Relaxed structures from a DFT study of these cases:
- bis(ethylcyclopentadienyl)ruthenium adsorbed on a full inhibitor layer of ethanol (bound by EtOH → C2H5O* + ½ H2; 5.7 per nm²) on bare Ru(0001)
- the reaction Ru(EtCp)2 → C14H17Ru* + H* (by C-H scission; Ru(EtCp)2 = bis(ethylcyclopentadienyl)ruthenium) at a full inhibitor layer of ethanol (bound by EtOH → C2H5O* + ½ H2; 5.7 per nm²) on bare Ru(0001)
- the reaction [C2H5O]* + Ru(EtCp)2 → EtCp* + [C2H5O]Ru(EtCp) (Ru(EtCp)2 = bis(ethylcyclopentadienyl)ruthenium) at a full inhibitor layer of ethanol (bound by EtOH → C2H5O* + ½ H2; 5.7 per nm²) on bare Ru(0001)
- bis(ethylcyclopentadienyl)ruthenium adsorbed on a full inhibitor layer of ethanol (bound by EtOH → C2H5O* + ½ H2; 5.7 per nm²), less one molecule per cell, on bare Ru(0001)
- the reaction Ru(EtCp)2 → C14H17Ru* + H* (by C-H scission; Ru(EtCp)2 = bis(ethylcyclopentadienyl)ruthenium) at a full inhibitor layer of ethanol (bound by EtOH → C2H5O* + ½ H2; 5.7 per nm²), less one molecule per cell, on bare Ru(0001)
- the reaction [C2H5O]* + Ru(EtCp)2 → EtCp* + [C2H5O]Ru(EtCp) (Ru(EtCp)2 = bis(ethylcyclopentadienyl)ruthenium) at a full inhibitor layer of ethanol (bound by EtOH → C2H5O* + ½ H2; 5.7 per nm²), less one molecule per cell, on bare Ru(0001)

They can include metastable forms and reference structures, such as a clean host or a free molecule. Learned potentials proposed many of the starting structures, and made any amorphous part.

A slab (C30H58O8Ru101), relaxed in r2SCAN+rVV10 with the first 50 atoms held:
197
Lattice="13.485 0 0 -6.7425 11.6784 0 0 0 30" pbc="T T F"
Ru 0 1.557 6
Ru 2.697 1.557 6
Ru 5.394 1.557 6
Ru 8.091 1.557 6
Ru 10.788 1.557 6
Ru -1.349 3.893 6
Ru 1.348 3.893 6
Ru 4.045 3.893 6
Ru 6.742 3.893 6
Ru 9.439 3.893 6
Ru -2.697 6.229 6
Ru 0 6.229 6
Ru 2.697 6.229 6
Ru 5.394 6.229 6
Ru 8.091 6.229 6
Ru -4.046 8.564 6
Ru -1.349 8.564 6
Ru 1.348 8.564 6
Ru 4.045 8.564 6
Ru 6.742 8.564 6
Ru -5.394 10.9 6
Ru -2.697 10.9 6
Ru 0 10.9 6
Ru 2.697 10.9 6
Ru 5.394 10.9 6
Ru 1.348 0.779 8.126
Ru 4.045 0.779 8.126
Ru 6.742 0.779 8.126
Ru 9.439 0.779 8.126
Ru 12.136 0.779 8.126
Ru 0 3.114 8.126
Ru 2.697 3.114 8.126
Ru 5.394 3.114 8.126
Ru 8.091 3.114 8.126
Ru 10.788 3.114 8.126
Ru -1.349 5.45 8.126
Ru 1.348 5.45 8.126
Ru 4.045 5.45 8.126
Ru 6.742 5.45 8.126
Ru 9.439 5.45 8.126
Ru -2.697 7.786 8.126
Ru 0 7.786 8.126
Ru 2.697 7.786 8.126
Ru 5.394 7.786 8.126
Ru 8.091 7.786 8.126
Ru -4.046 10.121 8.126
Ru -1.349 10.121 8.126
Ru 1.348 10.121 8.126
Ru 4.045 10.121 8.126
Ru 6.742 10.121 8.126
Ru 0.015 1.562 10.241
Ru 2.679 1.559 10.247
Ru 4.044 3.9 10.245
Ru 0.006 6.229 10.218
Ru -4.055 8.563 10.223
Ru -1.329 8.577 10.23
Ru 1.344 8.555 10.245
Ru -5.404 10.897 10.24
Ru -2.7 10.909 10.241
Ru -0.01 10.9 10.237
Ru 2.716 10.897 10.236
Ru 5.402 1.559 10.254
Ru 8.09 1.577 10.251
Ru 10.775 1.563 10.254
Ru -1.351 3.903 10.254
Ru 1.352 3.9 10.277
Ru 6.749 3.886 10.288
Ru 9.43 3.884 10.258
Ru -2.706 6.222 10.286
Ru 2.695 6.217 10.26
Ru 5.387 6.224 10.259
Ru 8.103 6.232 10.261
Ru 4.048 8.563 10.252
Ru 6.756 8.559 10.263
Ru 5.387 10.89 10.287
Ru 1.311 0.727 12.335
Ru 6.755 0.74 12.299
Ru 9.399 0.728 12.294
Ru 4.039 0.824 12.289
Ru 12.108 0.793 12.27
Ru -0.045 3.073 12.293
Ru 2.71 3.099 12.309
Ru 5.336 3.119 12.309
Ru 10.835 3.134 12.32
Ru 6.714 5.444 12.301
Ru 9.48 5.411 12.316
Ru -1.32 5.483 12.308
Ru 1.344 5.481 12.333
Ru 4.029 5.467 12.295
Ru 0.006 7.739 12.283
Ru -2.694 7.801 12.294
Ru 2.741 7.82 12.321
Ru 5.411 7.765 12.289
Ru -4.009 10.102 12.275
Ru -1.408 10.122 12.304
Ru 4.014 10.055 12.337
Ru 1.31 10.156 12.253
Ru 6.788 10.157 12.334
Ru 8.096 3.107 12.37
Ru 8.05 7.749 12.428
H -4.005 6.98 13.289
O 4.009 2.31 13.867
O -1.293 2.56 13.927
O 0.081 6.376 13.903
O -2.717 9.629 13.9
O 1.388 11.566 13.866
O 3.236 8.982 14.044
O -5.991 11.236 14.047
O 8.208 3.124 14.358
C 7.444 7.453 14.405
H 7.074 5.211 14.5
H 4.929 7.873 14.538
H 6.764 1.729 14.847
H 12.713 0.687 14.89
H 6.238 3.399 14.901
H -3.526 11.22 14.921
H -0.914 4.248 15.023
C 6.986 6.199 14.966
H -2.385 7.568 15.015
H 1.277 7.597 15.006
C 4.139 8.484 15.016
C 7.099 2.745 15.122
H 10.46 4.962 15.067
C -2.961 10.306 15.137
H 3.759 11.283 15.079
C -0.892 3.164 15.163
H 2.665 4.152 15.199
C 0.354 7.038 15.153
H -1.077 11.293 15.176
C 6.651 11.554 15.154
C 3.826 2.36 15.276
H 0.153 2.884 15.347
H -0.442 7.765 15.322
C 1.625 11.289 15.251
H 9.784 1.186 15.4
H 7.645 9.422 15.4
H 1.54 10.208 15.399
H 6.033 10.677 15.368
H 2.985 1.705 15.52
H 4.385 4.436 15.475
C 7.334 8.397 15.481
H 4.642 9.337 15.484
C 9.725 0.125 15.642
H 3.052 6.729 15.62
C 3.549 3.775 15.722
H -3.599 9.65 15.736
H 7.589 0.107 15.838
H 4.721 1.951 15.756
C -1.665 10.641 15.828
C -3.084 5.643 15.906
C -2.745 7.03 15.878
H -1.076 9.745 16.036
H 10.666 2.961 16.083
H 1.165 5.29 16.124
C 3.445 7.646 16.064
H 1.257 1.17 16.246
Ru 8.627 6.833 16.218
C 11.71 2.757 16.317
C 0.455 6.093 16.325
C 6.509 6.411 16.304
C 0.718 0.232 16.385
H 2.626 8.204 16.522
H 11.811 1.699 16.551
C 7.405 2.816 16.608
H -0.514 5.663 16.575
C 6.732 7.788 16.636
H -5.301 11.129 16.623
H 3.161 11.669 16.714
H 3.374 3.817 16.801
H 4.15 7.366 16.844
H -1.853 11.163 16.771
H 8.274 2.202 16.857
H 7.616 3.847 16.895
H 6.072 5.662 16.948
H 0.054 0.35 17.245
H 6.552 2.457 17.192
H -1.501 3.337 17.202
C 9.891 5.347 17.206
H 0.81 6.648 17.198
C -3.037 7.582 17.164
H -2.873 8.601 17.48
H 9.552 4.385 17.554
H 5.479 9.15 17.686
C 6.344 8.503 17.894
C -3.575 6.544 17.988
H 7.158 9.18 18.174
H 5.117 6.983 18.848
C 6.011 7.576 19.055
H 6.833 6.884 19.241
C 9.6 6.651 19.445
H 8.851 5.901 19.714
H -4.325 7.63 19.659
H 5.825 8.144 19.968
H -2.189 5.47 20.109
H -1.876 7.203 20.057
C -2.629 6.451 20.298
H -2.858 6.524 21.362

A slab (C16H40O8Ru100), relaxed in r2SCAN+rVV10 with the first 50 atoms held:
164
Lattice="13.485 0 0 -6.7425 11.6784 0 0 0 25" pbc="T T F"
Ru 0 1.557 6
Ru 2.697 1.557 6
Ru 5.394 1.557 6
Ru 8.091 1.557 6
Ru 10.788 1.557 6
Ru -1.349 3.893 6
Ru 1.348 3.893 6
Ru 4.045 3.893 6
Ru 6.742 3.893 6
Ru 9.439 3.893 6
Ru -2.697 6.229 6
Ru 0 6.229 6
Ru 2.697 6.229 6
Ru 5.394 6.229 6
Ru 8.091 6.229 6
Ru -4.046 8.564 6
Ru -1.349 8.564 6
Ru 1.348 8.564 6
Ru 4.045 8.564 6
Ru 6.742 8.564 6
Ru -5.394 10.9 6
Ru -2.697 10.9 6
Ru 0 10.9 6
Ru 2.697 10.9 6
Ru 5.394 10.9 6
Ru 1.348 0.779 8.126
Ru 4.045 0.779 8.126
Ru 6.742 0.779 8.126
Ru 9.439 0.779 8.126
Ru 12.136 0.779 8.126
Ru 0 3.114 8.126
Ru 2.697 3.114 8.126
Ru 5.394 3.114 8.126
Ru 8.091 3.114 8.126
Ru 10.788 3.114 8.126
Ru -1.349 5.45 8.126
Ru 1.348 5.45 8.126
Ru 4.045 5.45 8.126
Ru 6.742 5.45 8.126
Ru 9.439 5.45 8.126
Ru -2.697 7.786 8.126
Ru 0 7.786 8.126
Ru 2.697 7.786 8.126
Ru 5.394 7.786 8.126
Ru 8.091 7.786 8.126
Ru -4.046 10.121 8.126
Ru -1.349 10.121 8.126
Ru 1.348 10.121 8.126
Ru 4.045 10.121 8.126
Ru 6.742 10.121 8.126
Ru 5.4 1.557 10.249
Ru 8.087 1.576 10.249
Ru 4.046 3.902 10.25
Ru 0.006 6.229 10.223
Ru 8.099 6.227 10.25
Ru -4.057 8.559 10.233
Ru -1.336 8.571 10.238
Ru 1.348 8.561 10.248
Ru 4.049 8.565 10.234
Ru -5.401 10.904 10.245
Ru -2.7 10.91 10.246
Ru -0.013 10.903 10.246
Ru 2.717 10.898 10.237
Ru 0.019 1.567 10.251
Ru 2.682 1.558 10.254
Ru 10.775 1.568 10.254
Ru -1.348 3.904 10.261
Ru 1.353 3.899 10.293
Ru 6.75 3.885 10.27
Ru 9.431 3.889 10.264
Ru -2.703 6.216 10.279
Ru 2.697 6.224 10.265
Ru 5.393 6.224 10.263
Ru 6.745 8.566 10.257
Ru 5.391 10.889 10.28
Ru 1.313 0.719 12.343
Ru 6.761 0.744 12.307
Ru 9.407 0.741 12.295
Ru 4.051 0.829 12.304
Ru 12.102 0.778 12.263
Ru -0.048 3.085 12.325
Ru 2.719 3.095 12.318
Ru 5.352 3.123 12.307
Ru 10.843 3.122 12.321
Ru -1.325 5.5 12.309
Ru 1.352 5.485 12.339
Ru 4.052 5.469 12.299
Ru 6.733 5.466 12.287
Ru 9.441 5.466 12.307
Ru 8.078 7.738 12.296
Ru -2.729 7.812 12.298
Ru 0.016 7.755 12.283
Ru 2.759 7.826 12.325
Ru 5.441 7.75 12.296
Ru -4.008 10.089 12.277
Ru -1.389 10.106 12.309
Ru 4.03 10.058 12.337
Ru 6.791 10.141 12.332
Ru 1.319 10.164 12.258
Ru 8.103 3.136 12.359
O 4.041 2.296 13.873
O 0.059 6.411 13.905
O -2.745 9.346 13.857
O 1.346 11.611 13.854
O -1.337 2.714 13.976
O -5.963 11.188 14.032
O 3.337 8.989 14.062
O 8.266 3.316 14.325
H 5.172 8.019 14.41
H 12.504 0.324 14.8
H -1.336 4.606 14.787
H 6.355 3.855 14.898
H 6.724 2.131 14.992
C 4.289 8.453 14.955
C -1.235 3.565 15.119
H 0.869 7.862 15.102
C 6.692 11.522 15.138
C 7.153 3.135 15.157
H 3.267 6.591 15.187
C 0.117 7.068 15.184
C 3.873 2.218 15.286
H 2.378 3.746 15.317
H -0.86 7.539 15.342
C -3.018 9.515 15.253
H -3.995 10.001 15.347
H 3.591 11.245 15.281
H -1.815 11.281 15.339
C 1.457 11.375 15.262
H 1.322 10.303 15.437
H 9.687 1.206 15.456
H 3.195 1.386 15.49
H -0.226 3.449 15.53
H 0.991 1.662 15.564
H 4.015 4.337 15.631
H 4.701 9.271 15.561
H 6.415 10.584 15.635
C 9.547 0.165 15.744
H 4.843 1.985 15.737
H 10.201 3.352 15.685
H -3.087 8.518 15.702
H 7.389 0.239 15.761
C 3.321 3.515 15.821
C 3.686 7.377 15.823
H -0.973 9.819 15.86
C -1.929 10.343 15.89
C 0.679 0.758 16.092
C 11.188 3.257 16.142
H 1.343 5.546 16.087
C 0.461 6.141 16.327
H 2.889 7.788 16.445
H 1.564 0.266 16.503
H 11.303 2.25 16.547
H 4.447 6.936 16.471
C 7.541 3.308 16.615
H -0.359 5.473 16.579
H 9.624 0.081 16.832
H 7.979 4.296 16.772
H 0.027 1.046 16.921
H 8.272 2.557 16.92
H 3.144 3.443 16.898
H -2.174 10.574 16.931
H -2.231 3.968 16.972
H 0.69 6.741 17.212
H 6.66 3.215 17.256

A slab (C16H40O8Ru100), relaxed in r2SCAN+rVV10 with the first 50 atoms held:
164
Lattice="13.485 0 0 -6.7425 11.6784 0 0 0 25" pbc="T T F"
Ru 0 1.557 6
Ru 2.697 1.557 6
Ru 5.394 1.557 6
Ru 8.091 1.557 6
Ru 10.788 1.557 6
Ru -1.349 3.893 6
Ru 1.348 3.893 6
Ru 4.045 3.893 6
Ru 6.742 3.893 6
Ru 9.439 3.893 6
Ru -2.697 6.229 6
Ru 0 6.229 6
Ru 2.697 6.229 6
Ru 5.394 6.229 6
Ru 8.091 6.229 6
Ru -4.046 8.564 6
Ru -1.349 8.564 6
Ru 1.348 8.564 6
Ru 4.045 8.564 6
Ru 6.742 8.564 6
Ru -5.394 10.9 6
Ru -2.697 10.9 6
Ru 0 10.9 6
Ru 2.697 10.9 6
Ru 5.394 10.9 6
Ru 1.348 0.779 8.126
Ru 4.045 0.779 8.126
Ru 6.742 0.779 8.126
Ru 9.439 0.779 8.126
Ru 12.136 0.779 8.126
Ru 0 3.114 8.126
Ru 2.697 3.114 8.126
Ru 5.394 3.114 8.126
Ru 8.091 3.114 8.126
Ru 10.788 3.114 8.126
Ru -1.349 5.45 8.126
Ru 1.348 5.45 8.126
Ru 4.045 5.45 8.126
Ru 6.742 5.45 8.126
Ru 9.439 5.45 8.126
Ru -2.697 7.786 8.126
Ru 0 7.786 8.126
Ru 2.697 7.786 8.126
Ru 5.394 7.786 8.126
Ru 8.091 7.786 8.126
Ru -4.046 10.121 8.126
Ru -1.349 10.121 8.126
Ru 1.348 10.121 8.126
Ru 4.045 10.121 8.126
Ru 6.742 10.121 8.126
Ru 2.696 1.544 10.228
Ru -1.355 3.892 10.222
Ru 4.053 3.907 10.245
Ru 2.7 6.224 10.217
Ru 8.077 6.244 10.235
Ru -1.342 8.563 10.25
Ru 2.711 10.9 10.241
Ru 5.402 1.549 10.259
Ru 0.018 1.553 10.251
Ru 8.09 1.562 10.268
Ru 10.782 1.555 10.277
Ru 1.34 3.884 10.257
Ru 6.74 3.887 10.259
Ru 9.443 3.872 10.265
Ru -2.685 6.237 10.273
Ru -0.013 6.233 10.259
Ru 5.395 6.224 10.273
Ru -4.045 8.556 10.253
Ru 1.351 8.562 10.268
Ru 4.028 8.574 10.268
Ru 6.747 8.559 10.268
Ru -5.392 10.903 10.254
Ru -2.691 10.893 10.259
Ru -0.011 10.892 10.251
Ru 5.382 10.887 10.253
Ru 6.772 0.731 12.322
Ru 1.328 0.775 12.338
Ru 4.059 0.803 12.31
Ru 9.41 0.776 12.318
Ru 12.134 0.757 12.289
Ru -0.022 3.131 12.283
Ru 2.728 3.074 12.276
Ru 5.353 3.091 12.308
Ru 8.079 3.144 12.334
Ru 10.811 3.107 12.316
Ru -1.326 5.435 12.323
Ru 6.771 5.417 12.303
Ru 9.393 5.433 12.264
Ru 1.387 5.468 12.286
Ru 4.019 5.461 12.305
Ru 2.667 7.747 12.295
Ru -0.058 7.802 12.294
Ru 5.423 7.788 12.3
Ru 8.146 7.812 12.347
Ru -4.03 10.138 12.294
Ru -1.356 10.098 12.299
Ru 1.342 10.14 12.305
Ru 6.756 10.107 12.273
Ru -2.72 7.78 12.356
Ru 4.077 10.083 12.372
O -1.304 3.872 13.817
O 3.983 2.318 13.858
O 8.007 4.77 13.904
O 2.677 6.081 13.872
O 1.406 11.667 13.857
O -3.973 7.523 14.023
O 1.15 0.794 14.348
H 12.538 0.806 14.304
H 5.292 8.101 14.266
O 4.266 9.943 14.372
H -3.766 10.225 14.528
H 6.567 10.875 14.456
C -0.035 0.265 14.768
H 3.611 8.062 14.872
C 4.51 8.693 14.888
H 5.568 4.81 15.032
H -5.339 9.608 15.11
C -1.223 3.825 15.241
C 7.674 5.168 15.232
C 2.507 5.723 15.245
H 7.578 6.26 15.234
H 4.455 0.138 15.34
C 3.826 2.181 15.273
H 2.273 4.652 15.279
H 0.502 6.496 15.266
C -3.739 8.18 15.259
C -4.263 9.593 15.293
C 1.598 11.607 15.272
H 1.093 9.539 15.386
H 2.666 11.442 15.446
H 5.772 1.299 15.531
H 2.775 1.94 15.459
H -1.07 2.781 15.524
H 10.154 3.74 15.512
H -0.343 4.402 15.544
H -2.676 5.386 15.479
H -2.659 8.162 15.454
H 6.488 3.425 15.642
H 8.054 0.902 15.688
H 4.067 3.148 15.728
C 6.394 4.512 15.688
H -0.28 10.614 15.653
C 4.731 1.093 15.792
C -2.495 4.367 15.833
H 3.464 5.881 15.759
H 8.502 4.898 15.893
C 1.408 6.544 15.879
C 0.784 10.477 15.853
H -4.231 7.587 16.045
H 1.702 7.59 15.964
C -0.204 0.353 16.278
C 5.106 8.738 16.286
H 6.065 9.258 16.283
H -4.055 10.073 16.254
H 12.275 0.053 16.572
H -0.011 1.372 16.616
H 6.158 4.802 16.716
H 5.26 7.723 16.663
H -6.222 11.374 16.764
H 4.648 1.008 16.879
H -2.449 4.369 16.925
H 1.179 6.167 16.88
H 0.937 10.407 16.933
H 4.428 9.265 16.961

A slab (C21H44O7Ru100), relaxed in r2SCAN+rVV10 with the first 50 atoms held:
172
Lattice="13.485 0 0 -6.7425 11.6784 0 0 0 30" pbc="T T F"
Ru 0 1.557 6
Ru 2.697 1.557 6
Ru 5.394 1.557 6
Ru 8.091 1.557 6
Ru 10.788 1.557 6
Ru -1.349 3.893 6
Ru 1.348 3.893 6
Ru 4.045 3.893 6
Ru 6.742 3.893 6
Ru 9.439 3.893 6
Ru -2.697 6.229 6
Ru 0 6.229 6
Ru 2.697 6.229 6
Ru 5.394 6.229 6
Ru 8.091 6.229 6
Ru -4.046 8.564 6
Ru -1.349 8.564 6
Ru 1.348 8.564 6
Ru 4.045 8.564 6
Ru 6.742 8.564 6
Ru -5.394 10.9 6
Ru -2.697 10.9 6
Ru 0 10.9 6
Ru 2.697 10.9 6
Ru 5.394 10.9 6
Ru 1.348 0.779 8.126
Ru 4.045 0.779 8.126
Ru 6.742 0.779 8.126
Ru 9.439 0.779 8.126
Ru 12.136 0.779 8.126
Ru 0 3.114 8.126
Ru 2.697 3.114 8.126
Ru 5.394 3.114 8.126
Ru 8.091 3.114 8.126
Ru 10.788 3.114 8.126
Ru -1.349 5.45 8.126
Ru 1.348 5.45 8.126
Ru 4.045 5.45 8.126
Ru 6.742 5.45 8.126
Ru 9.439 5.45 8.126
Ru -2.697 7.786 8.126
Ru 0 7.786 8.126
Ru 2.697 7.786 8.126
Ru 5.394 7.786 8.126
Ru 8.091 7.786 8.126
Ru -4.046 10.121 8.126
Ru -1.349 10.121 8.126
Ru 1.348 10.121 8.126
Ru 4.045 10.121 8.126
Ru 6.742 10.121 8.126
Ru 2.685 1.545 10.24
Ru 5.397 1.555 10.242
Ru 8.084 1.563 10.241
Ru -1.345 3.902 10.237
Ru 4.041 3.905 10.243
Ru -0.011 6.231 10.248
Ru 2.706 6.229 10.241
Ru 8.097 6.234 10.242
Ru -4.041 8.557 10.236
Ru 6.745 8.563 10.245
Ru 2.7 10.893 10.24
Ru 5.381 10.902 10.249
Ru 0.015 1.556 10.273
Ru 10.784 1.555 10.271
Ru 1.348 3.886 10.272
Ru 6.744 3.882 10.253
Ru 9.443 3.883 10.253
Ru -2.698 6.241 10.28
Ru 5.397 6.23 10.264
Ru -1.348 8.556 10.28
Ru 1.351 8.564 10.256
Ru 4.035 8.574 10.265
Ru -5.397 10.914 10.27
Ru -2.697 10.895 10.254
Ru -0.011 10.895 10.251
Ru 6.787 0.747 12.3
Ru 4.068 0.811 12.296
Ru 9.417 0.78 12.304
Ru 12.13 0.767 12.287
Ru 2.748 3.115 12.3
Ru 5.361 3.101 12.3
Ru 10.814 3.104 12.282
Ru -0.036 3.167 12.302
Ru 8.096 3.17 12.313
Ru -1.337 5.415 12.321
Ru 6.705 5.449 12.283
Ru 9.411 5.383 12.307
Ru 1.397 5.507 12.298
Ru 4.076 5.464 12.288
Ru -0.003 7.789 12.303
Ru 2.67 7.75 12.316
Ru 5.379 7.751 12.282
Ru 8.07 7.78 12.309
Ru -4.031 10.125 12.326
Ru -1.346 10.129 12.287
Ru 4.085 10.112 12.317
Ru 6.712 10.141 12.286
Ru 1.336 10.16 12.3
Ru 1.326 0.812 12.377
Ru -2.707 7.805 12.4
O 4.092 2.291 13.845
O 1.281 11.676 13.885
O -1.038 4.08 13.971
O 8.434 4.333 14.021
O 1.644 6.844 13.978
O 4.833 10.205 14.182
O 1.387 0.996 14.346
C 8.275 7.955 14.435
C -5.102 9.412 14.362
C -3.822 7.477 14.491
C -2.926 8.586 14.537
C -3.729 9.817 14.474
H 7.557 10.062 14.64
H -3.557 6.48 14.816
H -0.458 1.775 14.882
H 6.201 7.688 14.851
H -3.436 10.769 14.899
H 13.155 0.03 14.997
H 10.137 3.617 14.954
H -1.935 8.538 14.968
H -1.037 10.905 14.984
H 8.7 2.615 15.129
C 9.053 3.652 15.118
H 0.016 5.454 15.067
H 7.166 6.245 15.088
H 3.363 6.711 15.115
H 3.036 9.728 15.059
C 0.237 0.96 15.153
C -0.334 4.425 15.171
C 2.287 6.517 15.214
C 7.164 7.328 15.241
H 0.192 9.652 15.229
C 4.213 2.251 15.265
H 5.859 3.628 15.322
H 0.546 3.775 15.25
C 4.11 9.707 15.287
C 0.952 11.659 15.272
H 2.169 5.443 15.395
H 4.819 1.374 15.524
H 4.277 4.392 15.483
H 4.369 8.652 15.467
C -0.133 10.645 15.549
H 7.365 0.987 15.557
H 3.208 2.104 15.668
C 4.866 3.517 15.768
H 1.861 11.425 15.836
H 1.842 8.383 16.197
C -1.207 4.291 16.397
C 8.728 4.318 16.438
H -2.05 4.984 16.354
H 0.624 7.126 16.447
C 1.697 7.315 16.355
H 4.171 11.581 16.351
H -1.593 3.275 16.5
H 9.102 5.341 16.478
C 4.405 10.527 16.528
C 0.632 1.079 16.615
H 7.649 4.347 16.604
H -0.381 10.616 16.614
C 7.257 7.664 16.732
H 1.138 2.029 16.804
H 5.459 10.456 16.799
H 1.314 0.268 16.887
H 4.961 3.495 16.857
H 7.191 8.743 16.89
H 8.205 7.325 17.156
H -0.247 1.025 17.261
H 9.188 3.757 17.256
H -0.62 4.525 17.289
H 2.178 7.038 17.297
H 6.446 7.189 17.29
H 3.809 10.17 17.374

A molecule (C9H14ORu), relaxed in r2SCAN+rVV10:
25
C9H14ORu
C 1.955 0.372 -2.292
C 1.981 -1.136 -2.425
O 1.168 -1.747 -1.454
H 2.309 0.666 -1.303
H 0.935 0.742 -2.413
H 2.59 0.839 -3.048
H 1.624 -1.442 -3.416
H 3.003 -1.517 -2.312
Ru 0.154 -1.563 0.084
C 0.333 -0.23 1.683
C -0.788 0.135 0.854
C -0.999 1.44 0.164
C -1.75 2.434 1.054
C -1.716 -0.965 0.903
C -1.178 -1.98 1.744
C 0.089 -1.537 2.219
H 1.207 0.379 1.863
H -0.03 1.855 -0.124
H -1.558 1.271 -0.761
H -1.195 2.628 1.973
H -2.729 2.042 1.334
H -1.899 3.384 0.539
H -2.648 -1.02 0.361
H -1.619 -2.947 1.93
H 0.762 -2.103 2.844
